Relaxed structures: P4/mmm TiAlN2(001) [rock salt (100)] on I4/m Nb5Te4(110)

12 cells of TiAlN2(001) on 4 of Nb5Te4(110), with [100] along [1-13]; the film is strained by +4.8% and +0.2% in the plane and −1.4% along its normal. The learned potential PET-MAD placed the film on the substrate, for up to three pairs of terminations. DFT then relaxed up to 6 Å on each side of the interface, with the rest of the substrate held and the rest of the film rigid, and the same atoms of each slab alone.

The interface (36 Al, 72 N, 40 Nb, 32 Te and 36 Ti atoms), relaxed in r2SCAN+rVV10:
216
Lattice="5.527 7.309 0 -9.2116 7.309 0 0 0 38.4" pbc="T T F"
Te -1.842 1.659 6.682
Te -7.369 8.968 6.682
Te -3.685 8.968 6.682
Te 0 8.968 6.682
Te -3.686 4.812 7.445
Te -0.001 4.812 7.445
Nb -5.529 6.927 7.38
Nb -1.844 6.927 7.38
Nb 1.84 6.927 7.38
Te -5.528 12.121 7.445
Te -1.843 12.121 7.445
Nb -3.687 14.236 7.38
Nb 0 2.356 8.802
Nb -5.527 9.665 8.802
Nb -1.843 9.665 8.802
Nb 1.842 9.665 8.802
Nb -7.369 7.412 9.323
Nb -3.685 7.412 9.323
Nb 0 7.412 9.323
Nb 3.685 7.412 9.323
Nb -5.526 5.101 9.658
Nb -1.841 5.101 9.658
Nb 1.843 5.101 9.658
Nb -3.683 12.41 9.658
Te -1.842 2.594 10.96
Te 1.842 2.594 10.96
Te -3.684 9.903 10.96
Te 0 9.903 10.96
Nb 0 0.502 11.466
Nb -5.527 7.811 11.466
Nb -1.842 7.811 11.466
Nb 1.842 7.811 11.466
Te -3.685 5.667 11.746
Te 0 5.667 11.746
Te 3.685 5.667 11.746
Te -1.842 12.976 11.746
Te 0 1.642 13.996
Te -5.527 8.95 13.996
Te -1.842 8.95 13.996
Te 1.842 8.95 13.996
Nb -7.369 6.807 14.277
Nb -3.685 6.807 14.277
Nb 0 6.807 14.277
Nb 3.685 6.807 14.277
Te -5.513 4.712 14.723
Te 1.836 4.7 14.722
Te -1.835 4.741 14.83
Te -3.688 12.034 14.849
Nb -1.783 2.209 16.034
Nb -3.7 9.498 16.045
Nb -0.002 9.557 16.044
Nb -7.416 9.542 16.061
Nb -5.535 7.247 16.513
Nb -9.146 7.256 16.49
Nb -1.831 7.284 16.493
Nb 1.794 7.268 16.472
Nb 0.1 4.943 16.887
Nb -3.75 5.021 16.88
Nb 3.574 4.976 16.874
Nb -1.732 12.258 16.87
Te -5.574 9.733 18.228
Te -1.88 9.712 18.241
Te 1.907 9.859 18.203
Te 0.042 2.459 18.316
Nb 3.659 7.668 18.54
Te -3.706 12.816 18.833
Te -1.813 5.71 18.913
Te -5.518 5.463 18.983
Te 1.811 5.615 18.954
Nb -7.42 7.622 18.981
Nb 0.124 7.871 18.951
Nb -3.819 7.741 19.098
Ti 4.665 7.143 21.245
Ti 2.376 8.875 21.203
Ti -5.89 7.733 21.336
Ti -1.766 8.311 21.283
N 0.309 8.622 21.35
Ti 0.998 2.263 21.354
Ti -3.605 5.883 21.4
Ti 0.511 6.452 21.412
N -7.982 7.459 21.397
N -3.84 8.053 21.426
Ti -4.075 10.2 21.43
Ti 0.067 10.817 21.391
Ti -2.203 12.642 21.373
N -1.069 1.971 21.532
N -3.391 3.749 21.524
Ti -1.324 4.067 21.504
Ti 2.824 4.717 21.524
N -6.132 9.903 21.544
N -2 10.489 21.511
N 0.715 4.346 21.597
N -4.346 12.283 21.615
N -5.684 5.617 21.717
N -1.552 6.204 21.701
N 2.594 6.805 21.652
Al -7.998 7.46 23.442
Al 0.299 8.628 23.42
Al -1.099 1.898 23.472
N 0.996 2.218 23.496
Al -3.405 3.689 23.48
N -1.337 4.039 23.53
Al 0.744 4.349 23.536
N 2.801 4.657 23.542
N -3.622 5.968 23.53
N 0.517 6.567 23.536
Al 2.597 6.898 23.532
N 4.693 7.16 23.507
N -5.929 7.773 23.51
Al -3.838 8.041 23.453
N -1.767 8.368 23.486
N 2.354 8.943 23.488
Al -6.15 9.839 23.497
N -4.062 10.117 23.492
Al -1.989 10.443 23.468
N 0.068 10.704 23.48
Al -4.292 12.385 23.521
N -2.253 12.65 23.494
Al -5.688 5.681 23.57
Al -1.56 6.271 23.566
Ti -1.329 4.064 25.55
Ti -4.073 10.162 25.541
Ti 0.064 10.755 25.544
Ti -2.248 12.619 25.548
N -1.092 1.946 25.575
Ti 0.986 2.234 25.556
N -3.4 3.776 25.563
N 0.747 4.384 25.569
Ti 2.825 4.683 25.55
N -5.694 5.606 25.567
Ti -3.619 5.916 25.55
N -1.548 6.219 25.58
Ti 0.525 6.54 25.556
N 2.604 6.827 25.573
Ti 4.687 7.146 25.566
N -7.99 7.433 25.582
Ti -5.927 7.764 25.567
N -3.847 8.045 25.579
Ti -1.774 8.37 25.559
N 0.294 8.652 25.587
Ti 2.355 8.96 25.567
N -6.152 9.87 25.578
N -2.008 10.486 25.561
N -4.313 12.309 25.559
Al -1.088 1.953 27.613
N 0.985 2.257 27.613
Al -3.391 3.78 27.613
N -1.318 4.084 27.613
Al 0.754 4.389 27.613
N 2.827 4.694 27.613
Al -5.694 5.607 27.613
N -3.621 5.912 27.613
Al -1.549 6.216 27.613
N 0.524 6.521 27.613
Al 2.597 6.825 27.613
N 4.669 7.13 27.613
Al -7.997 7.434 27.613
N -5.924 7.739 27.613
Al -3.851 8.043 27.613
N -1.779 8.348 27.613
Al 0.294 8.652 27.613
N 2.366 8.957 27.613
Al -6.154 9.871 27.613
N -4.082 10.175 27.613
Al -2.009 10.48 27.613
N 0.063 10.784 27.613
Al -4.312 12.307 27.613
N -2.239 12.611 27.613
N -1.089 1.953 29.653
Ti 0.985 2.257 29.667
N -3.392 3.78 29.653
Ti -1.318 4.084 29.667
N 0.753 4.389 29.653
Ti 2.827 4.693 29.667
N -5.695 5.607 29.653
Ti -3.621 5.911 29.667
N -1.549 6.216 29.653
Ti 0.524 6.52 29.667
N 2.596 6.825 29.653
Ti 4.67 7.13 29.667
N -7.998 7.434 29.653
Ti -5.924 7.739 29.667
N -3.852 8.043 29.653
Ti -1.779 8.348 29.667
N 0.293 8.652 29.653
Ti 2.367 8.957 29.667
N -6.155 9.871 29.653
Ti -4.082 10.175 29.667
N -2.01 10.48 29.653
Ti 0.064 10.784 29.667
N -4.313 12.307 29.653
Ti -2.239 12.611 29.667
Al -1.085 1.956 31.694
Al -3.388 3.784 31.694
Al 0.757 4.393 31.694
Al -5.691 5.611 31.694
Al -1.546 6.22 31.694
Al 2.599 6.829 31.694
Al -7.994 7.438 31.694
Al -3.849 8.047 31.694
Al 0.296 8.656 31.694
Al -6.152 9.874 31.694
Al -2.006 10.484 31.694
Al -4.309 12.311 31.694
N 0.98 2.257 31.782
N -1.323 4.084 31.782
N 2.822 4.693 31.782
N -3.626 5.911 31.782
N 0.519 6.52 31.782
N 4.664 7.13 31.782
N -5.929 7.739 31.782
N -1.784 8.348 31.782
N 2.361 8.957 31.782
N -4.087 10.175 31.782
N 0.059 10.784 31.782
N -2.244 12.611 31.782

The strained slab of P4/mmm TiAlN2(001) [rock salt (100)] alone (36 Al, 72 N and 36 Ti atoms), relaxed in r2SCAN+rVV10:
144
Lattice="5.527 7.309 0 -9.2116 7.309 0 0 0 24" pbc="T T F"
N -1.073 1.943 6.834
N -3.376 3.77 6.834
N 0.769 4.379 6.834
N -5.679 5.598 6.834
N -1.533 6.207 6.834
N 2.612 6.816 6.834
N -7.982 7.425 6.834
N -3.836 8.034 6.834
N 0.309 8.643 6.834
N -6.139 9.861 6.833
N -1.994 10.47 6.834
N -4.297 12.297 6.834
Ti 1 2.247 6.865
Ti -1.304 4.074 6.865
Ti 2.842 4.683 6.865
Ti -3.606 5.901 6.865
Ti 0.539 6.511 6.865
Ti 4.684 7.12 6.865
Ti -5.909 7.729 6.865
Ti -1.764 8.338 6.865
Ti 2.381 8.947 6.865
Ti -4.067 10.165 6.865
Ti 0.079 10.773 6.865
Ti -2.225 12.601 6.865
Al -1.073 1.943 8.871
N 1 2.247 8.856
Al -3.376 3.77 8.871
N -1.303 4.074 8.856
Al 0.77 4.379 8.871
N 2.842 4.683 8.856
Al -5.679 5.597 8.871
N -3.606 5.902 8.856
Al -1.533 6.206 8.871
N 0.539 6.511 8.856
Al 2.612 6.815 8.871
N 4.684 7.12 8.856
Al -7.981 7.424 8.871
N -5.909 7.729 8.856
Al -3.836 8.034 8.871
N -1.764 8.338 8.856
Al 0.309 8.643 8.871
N 2.381 8.947 8.856
Al -6.139 9.861 8.871
N -4.067 10.165 8.856
Al -1.994 10.47 8.871
N 0.079 10.774 8.856
Al -4.297 12.297 8.871
N -2.225 12.601 8.856
N -1.073 1.943 10.913
Ti 1 2.247 10.919
N -3.376 3.77 10.913
Ti -1.303 4.074 10.919
N 0.769 4.379 10.913
Ti 2.842 4.684 10.919
N -5.679 5.597 10.913
Ti -3.606 5.902 10.919
N -1.533 6.206 10.913
Ti 0.539 6.511 10.919
N 2.612 6.815 10.913
Ti 4.684 7.12 10.919
N -7.981 7.424 10.913
Ti -5.909 7.729 10.919
N -3.836 8.034 10.913
Ti -1.764 8.338 10.919
N 0.309 8.643 10.913
Ti 2.382 8.947 10.919
N -6.139 9.861 10.913
Ti -4.066 10.165 10.919
N -1.994 10.47 10.913
Ti 0.079 10.774 10.919
N -4.297 12.297 10.913
Ti -2.224 12.601 10.919
Al -1.073 1.943 12.971
N 1 2.247 12.971
Al -3.375 3.77 12.971
N -1.303 4.074 12.971
Al 0.77 4.379 12.971
N 2.842 4.684 12.971
Al -5.678 5.597 12.971
N -3.606 5.902 12.971
Al -1.533 6.206 12.971
N 0.54 6.511 12.971
Al 2.612 6.815 12.971
N 4.685 7.12 12.971
Al -7.981 7.424 12.971
N -5.909 7.729 12.971
Al -3.836 8.033 12.971
N -1.763 8.338 12.971
Al 0.309 8.643 12.971
N 2.382 8.947 12.971
Al -6.139 9.861 12.971
N -4.066 10.165 12.971
Al -1.994 10.47 12.971
N 0.079 10.774 12.971
Al -4.297 12.297 12.971
N -2.224 12.601 12.971
N -1.073 1.943 15.011
Ti 1 2.247 15.025
N -3.376 3.77 15.011
Ti -1.303 4.074 15.025
N 0.769 4.379 15.011
Ti 2.843 4.683 15.025
N -5.679 5.597 15.011
Ti -3.605 5.901 15.025
N -1.534 6.206 15.011
Ti 0.54 6.51 15.025
N 2.611 6.815 15.011
Ti 4.685 7.12 15.025
N -7.982 7.424 15.011
Ti -5.908 7.729 15.025
N -3.837 8.033 15.011
Ti -1.763 8.338 15.025
N 0.308 8.642 15.011
Ti 2.382 8.947 15.025
N -6.14 9.861 15.011
Ti -4.066 10.165 15.025
N -1.995 10.47 15.011
Ti 0.079 10.774 15.025
N -4.297 12.297 15.011
Ti -2.224 12.601 15.025
Al -1.07 1.946 17.052
N 0.995 2.247 17.139
Al -3.373 3.774 17.052
N -1.308 4.074 17.139
Al 0.772 4.383 17.052
N 2.837 4.683 17.139
Al -5.676 5.601 17.052
N -3.611 5.901 17.139
Al -1.53 6.21 17.052
N 0.535 6.51 17.139
Al 2.615 6.819 17.052
N 4.68 7.12 17.139
Al -7.978 7.428 17.052
N -5.914 7.729 17.139
Al -3.833 8.037 17.052
N -1.768 8.338 17.139
Al 0.312 8.646 17.052
N 2.377 8.947 17.139
Al -6.136 9.864 17.052
N -4.071 10.165 17.139
Al -1.991 10.474 17.052
N 0.074 10.774 17.139
Al -4.294 12.301 17.052
N -2.229 12.601 17.139

The interface (36 Al, 72 N, 40 Nb, 32 Te and 36 Ti atoms), relaxed in r2SCAN+rVV10:
216
Lattice="5.527 7.309 0 -9.2116 7.309 0 0 0 38.4" pbc="T T F"
Te -1.842 1.659 6.626
Te -7.369 8.968 6.626
Te -3.685 8.968 6.626
Te 0 8.968 6.626
Nb -5.529 6.927 7.324
Nb -1.844 6.927 7.324
Nb 1.84 6.927 7.324
Nb -3.687 14.236 7.324
Te -3.686 4.812 7.389
Te -0.001 4.812 7.389
Te -5.528 12.121 7.389
Te -1.843 12.121 7.389
Nb 0 2.356 8.746
Nb -5.527 9.665 8.746
Nb -1.843 9.665 8.746
Nb 1.842 9.665 8.746
Nb -7.369 7.412 9.268
Nb -3.685 7.412 9.268
Nb 0 7.412 9.268
Nb 3.685 7.412 9.268
Nb -5.526 5.101 9.602
Nb -1.841 5.101 9.602
Nb 1.843 5.101 9.602
Nb -3.683 12.41 9.602
Te -1.842 2.594 10.905
Te 1.842 2.594 10.905
Te -3.684 9.903 10.905
Te 0 9.903 10.905
Nb 0 0.502 11.41
Nb -5.527 7.811 11.41
Nb -1.842 7.811 11.41
Nb 1.842 7.811 11.41
Te -3.685 5.667 11.69
Te 0 5.667 11.69
Te 3.685 5.667 11.69
Te -1.842 12.976 11.69
Te 0 1.642 13.941
Te -5.527 8.95 13.941
Te -1.842 8.95 13.941
Te 1.842 8.95 13.941
Nb -7.369 6.807 14.221
Nb -3.685 6.807 14.221
Nb 0 6.807 14.221
Nb 3.685 6.807 14.221
Te 1.847 4.661 14.647
Te -5.515 4.653 14.69
Te -1.849 4.726 14.862
Te -3.676 12.049 14.875
Nb -1.996 2.154 16.125
Nb -3.804 9.505 16.093
Nb -7.243 9.55 16.082
Nb 0.185 9.489 16.155
Nb 1.848 7.136 16.313
Nb -5.517 7.186 16.253
Nb 5.435 7.242 16.383
Nb -1.759 7.264 16.381
Nb 0.148 4.919 16.883
Nb 3.527 4.917 16.895
Nb -3.814 5.031 16.915
Nb -1.667 12.275 16.939
Te -0.009 2.396 18.186
Te -1.799 9.751 18.206
Nb -7.228 7.672 18.256
Nb -3.821 7.749 18.289
Nb 3.46 7.738 18.41
Nb 0.294 7.783 18.359
Te -5.552 9.894 18.5
Te 1.887 10.028 18.535
Te -1.744 5.839 18.919
Te -3.694 13.023 18.903
Te 1.807 5.498 19.049
Te -5.508 5.68 19.095
Al -7.131 8.277 20.833
Al -3.757 8.621 20.903
Al -5.255 5.291 21.741
Al -1.262 6.481 21.677
N -5.462 8.262 21.745
Al -3.791 12.437 21.73
Al -0.695 1.961 21.838
N 1.425 2.508 21.77
N -0.916 3.955 21.812
Al 1.094 4.462 21.754
N -3.23 5.667 21.822
N 0.909 6.612 21.828
Al 2.97 6.854 21.821
N 4.881 7.218 21.818
N -1.242 8.477 21.782
N 2.749 8.997 21.823
N -3.644 10.381 21.773
N -1.757 12.392 21.838
Al -2.925 3.734 21.877
N 3.28 4.827 21.855
Al 0.734 8.731 21.862
Al -5.674 10.228 21.937
Al -1.596 10.453 21.897
N 0.508 10.701 21.865
Ti -3.237 6.049 23.719
Ti -5.494 7.837 23.662
Ti -1.811 12.787 23.724
Ti 1.42 2.248 23.819
Ti -0.899 4.161 23.81
N -5.278 5.66 23.822
N -1.167 6.258 23.819
Ti 0.888 6.597 23.845
Ti 5.147 7.207 23.751
Ti -1.412 8.36 23.832
N -0.657 2.008 23.893
N -2.974 3.801 23.937
N 1.165 4.457 23.884
Ti 3.238 4.856 23.881
N 2.999 6.881 23.927
N 0.71 8.704 23.941
Ti 2.804 8.943 23.894
N -5.722 10.001 23.916
Ti -3.629 10.161 23.867
N -1.585 10.512 23.931
Ti 0.496 10.754 23.909
N -3.864 12.39 23.883
N -7.551 7.51 23.956
N -3.449 8.106 23.978
Al -0.651 1.992 25.919
N 1.405 2.339 25.923
Al -2.963 3.868 25.911
N -0.9 4.151 25.924
Al 1.155 4.446 25.908
N 3.248 4.777 25.942
Al -5.279 5.696 25.883
N -3.212 5.954 25.913
Al -1.158 6.271 25.924
N 0.916 6.57 25.938
Al 3.036 6.884 25.941
N 5.09 7.192 25.927
Al -7.547 7.489 25.926
N -5.503 7.803 25.913
Al -3.459 8.069 25.938
N -1.358 8.377 25.935
Al 0.694 8.676 25.944
N 2.794 8.992 25.948
Al -5.731 9.934 25.905
N -3.659 10.262 25.933
Al -1.597 10.566 25.914
N 0.48 10.841 25.948
Al -3.858 12.397 25.893
N -1.8 12.668 25.914
N -0.669 2.013 27.986
Ti 1.404 2.317 27.986
N -2.971 3.84 27.986
Ti -0.899 4.144 27.986
N 1.174 4.449 27.986
Ti 3.246 4.754 27.986
N -5.274 5.667 27.986
Ti -3.202 5.972 27.986
N -1.129 6.276 27.986
Ti 0.943 6.581 27.986
N 3.016 6.885 27.986
Ti 5.089 7.19 27.986
N -7.577 7.494 27.986
Ti -5.505 7.799 27.986
N -3.432 8.104 27.986
Ti -1.359 8.408 27.986
N 0.713 8.713 27.986
Ti 2.786 9.017 27.986
N -5.735 9.931 27.986
Ti -3.662 10.235 27.986
N -1.59 10.54 27.986
Ti 0.483 10.844 27.986
N -3.893 12.367 27.986
Ti -1.82 12.672 27.986
Al -0.668 2.014 30.034
N 1.403 2.316 30.034
Al -2.971 3.841 30.034
N -0.9 4.143 30.034
Al 1.175 4.45 30.034
N 3.245 4.753 30.034
Al -5.274 5.668 30.034
N -3.203 5.971 30.034
Al -1.128 6.278 30.034
N 0.942 6.58 30.034
Al 3.017 6.887 30.034
N 5.087 7.189 30.034
Al -7.576 7.496 30.034
N -5.506 7.798 30.034
Al -3.431 8.105 30.034
N -1.361 8.407 30.034
Al 0.714 8.714 30.034
N 2.784 9.016 30.034
Al -5.734 9.932 30.034
N -3.664 10.234 30.034
Al -1.589 10.541 30.034
N 0.481 10.843 30.034
Al -3.892 12.368 30.034
N -1.822 12.671 30.034
N -0.672 2.013 32.043
Ti 1.401 2.315 32.012
N -2.975 3.84 32.043
Ti -0.902 4.143 32.012
N 1.17 4.449 32.043
Ti 3.243 4.752 32.012
N -5.278 5.667 32.043
Ti -3.205 5.97 32.012
N -1.133 6.276 32.043
Ti 0.94 6.579 32.012
N 3.013 6.885 32.043
Ti 5.086 7.188 32.012
N -7.581 7.494 32.043
Ti -5.508 7.797 32.012
N -3.435 8.103 32.043
Ti -1.363 8.406 32.012
N 0.71 8.713 32.043
Ti 2.783 9.015 32.012
N -5.738 9.931 32.043
Ti -3.665 10.233 32.012
N -1.593 10.54 32.043
Ti 0.48 10.842 32.012
N -3.896 12.367 32.043
Ti -1.823 12.67 32.012

The strained slab of P4/mmm TiAlN2(001) [rock salt (100)] alone (36 Al, 72 N and 36 Ti atoms), relaxed in r2SCAN+rVV10:
144
Lattice="5.527 7.309 0 -9.2116 7.309 0 0 0 24" pbc="T T F"
N 1.424 2.332 6.84
N -0.881 4.156 6.84
N 3.266 4.768 6.84
N -3.182 5.985 6.84
N 0.962 6.593 6.84
N 5.109 7.204 6.84
N -5.486 7.81 6.84
N -1.34 8.421 6.84
N 2.804 9.029 6.84
N -3.644 10.247 6.84
N 0.502 10.858 6.84
N -1.801 12.684 6.84
Al -0.649 2.029 6.956
Al -2.952 3.856 6.956
Al 1.193 4.466 6.956
Al -5.254 5.684 6.956
Al -1.109 6.293 6.956
Al 3.036 6.901 6.956
Al -7.558 7.511 6.956
Al -3.412 8.12 6.956
Al 0.733 8.729 6.956
Al -5.715 9.947 6.956
Al -1.569 10.557 6.956
Al -3.873 12.383 6.956
N -0.649 2.027 8.965
Ti 1.424 2.332 8.958
N -2.951 3.854 8.965
Ti -0.879 4.159 8.958
N 1.194 4.463 8.965
Ti 3.266 4.768 8.958
N -5.254 5.681 8.965
Ti -3.182 5.986 8.958
N -1.109 6.29 8.965
Ti 0.963 6.595 8.958
N 3.036 6.899 8.965
Ti 5.109 7.204 8.958
N -7.557 7.509 8.965
Ti -5.485 7.813 8.958
N -3.412 8.118 8.965
Ti -1.339 8.422 8.958
N 0.733 8.727 8.965
Ti 2.806 9.031 8.958
N -5.715 9.945 8.965
Ti -3.642 10.249 8.958
N -1.57 10.554 8.965
Ti 0.503 10.859 8.958
N -3.873 12.381 8.965
Ti -1.8 12.686 8.958
Al -0.648 2.027 11.021
N 1.424 2.331 11.022
Al -2.951 3.854 11.021
N -0.879 4.159 11.022
Al 1.194 4.463 11.021
N 3.267 4.768 11.022
Al -5.254 5.681 11.021
N -3.182 5.986 11.022
Al -1.109 6.29 11.021
N 0.963 6.595 11.022
Al 3.036 6.899 11.021
N 5.109 7.204 11.022
Al -7.557 7.508 11.021
N -5.485 7.813 11.022
Al -3.412 8.117 11.021
N -1.339 8.422 11.022
Al 0.733 8.726 11.021
N 2.806 9.031 11.022
Al -5.715 9.945 11.021
N -3.642 10.249 11.022
Al -1.569 10.554 11.021
N 0.503 10.858 11.022
Al -3.872 12.381 11.021
N -1.8 12.686 11.022
N -0.648 2.026 13.08
Ti 1.424 2.331 13.08
N -2.951 3.854 13.08
Ti -0.879 4.158 13.08
N 1.194 4.463 13.08
Ti 3.267 4.767 13.08
N -5.254 5.681 13.08
Ti -3.182 5.985 13.08
N -1.109 6.29 13.08
Ti 0.964 6.595 13.08
N 3.036 6.899 13.08
Ti 5.109 7.204 13.08
N -7.557 7.508 13.08
Ti -5.484 7.813 13.08
N -3.412 8.117 13.08
Ti -1.339 8.422 13.08
N 0.734 8.726 13.08
Ti 2.806 9.031 13.08
N -5.715 9.944 13.08
Ti -3.642 10.249 13.08
N -1.569 10.553 13.08
Ti 0.503 10.858 13.08
N -3.872 12.381 13.08
Ti -1.8 12.685 13.08
Al -0.647 2.028 15.127
N 1.423 2.33 15.128
Al -2.95 3.855 15.127
N -0.88 4.157 15.128
Al 1.195 4.464 15.127
N 3.265 4.766 15.128
Al -5.253 5.682 15.127
N -3.183 5.984 15.128
Al -1.108 6.291 15.127
N 0.962 6.593 15.128
Al 3.037 6.9 15.127
N 5.107 7.202 15.128
Al -7.556 7.51 15.127
N -5.486 7.812 15.128
Al -3.411 8.118 15.127
N -1.341 8.421 15.128
Al 0.734 8.728 15.127
N 2.805 9.03 15.128
Al -5.714 9.946 15.127
N -3.644 10.248 15.128
Al -1.569 10.555 15.127
N 0.502 10.857 15.128
Al -3.871 12.382 15.127
N -1.801 12.684 15.128
N -0.652 2.026 17.137
Ti 1.421 2.329 17.105
N -2.955 3.854 17.137
Ti -0.882 4.156 17.105
N 1.191 4.463 17.137
Ti 3.264 4.765 17.105
N -5.257 5.681 17.137
Ti -3.184 5.983 17.105
N -1.112 6.29 17.137
Ti 0.961 6.593 17.105
N 3.033 6.899 17.137
Ti 5.106 7.202 17.105
N -7.56 7.508 17.137
Ti -5.487 7.811 17.105
N -3.415 8.117 17.137
Ti -1.342 8.42 17.105
N 0.73 8.726 17.137
Ti 2.803 9.029 17.105
N -5.718 9.944 17.137
Ti -3.645 10.247 17.105
N -1.573 10.553 17.137
Ti 0.5 10.856 17.105
N -3.876 12.381 17.137
Ti -1.803 12.683 17.105
